Relaxed structures: F-43m ZnS(110) on I41/amd TiO2(101)

2 cells of ZnS(110) on 2 of TiO2(101), with [1-10] along [010]; the film is strained by −0.3% and −4.7% in the plane and +2.6% along its normal. The learned potential PET-MAD placed the film on the substrate, for up to three pairs of terminations. DFT then relaxed up to 6 Å on each side of the interface, with the rest of the substrate held and the rest of the film rigid, and the same atoms of each slab alone.

The strained slab of F-43m ZnS(110) alone (20 S and 20 Zn atoms), relaxed in r2SCAN+rVV10:
40
Lattice="3.7853 0 0 0 10.2416 0 0 0 32" pbc="T T F"
S 2.838 1.991 7.086
S 2.839 7.112 7.087
Zn 0.944 0.949 7.657
Zn 0.945 6.07 7.658
Zn 2.843 3.117 9.099
Zn 2.842 8.238 9.099
S 0.951 4.436 9.223
S 0.95 9.557 9.222
S 2.843 1.901 11.111
S 2.843 7.022 11.111
Zn 0.95 0.586 11.161
Zn 0.951 5.707 11.161
Zn 2.843 3.13 13.08
S 0.95 4.438 13.079
Zn 2.843 8.251 13.08
S 0.95 9.559 13.079
Zn 0.951 0.57 15.027
S 2.843 1.878 15.027
Zn 0.951 5.691 15.027
S 2.843 6.999 15.027
Zn 2.843 3.13 16.975
S 0.95 4.438 16.975
Zn 2.843 8.251 16.975
S 0.95 9.559 16.975
Zn 0.951 0.57 18.923
S 2.843 1.878 18.922
Zn 0.951 5.691 18.923
S 2.843 6.999 18.922
Zn 2.842 3.142 20.84
Zn 2.842 8.263 20.84
S 0.949 4.459 20.891
S 0.949 9.58 20.891
S 2.841 1.873 22.781
S 2.841 6.993 22.781
Zn 0.949 0.553 22.902
Zn 0.949 5.674 22.902
Zn 2.837 3.504 24.345
Zn 2.837 8.625 24.345
S 0.946 4.548 24.914
S 0.946 9.669 24.914
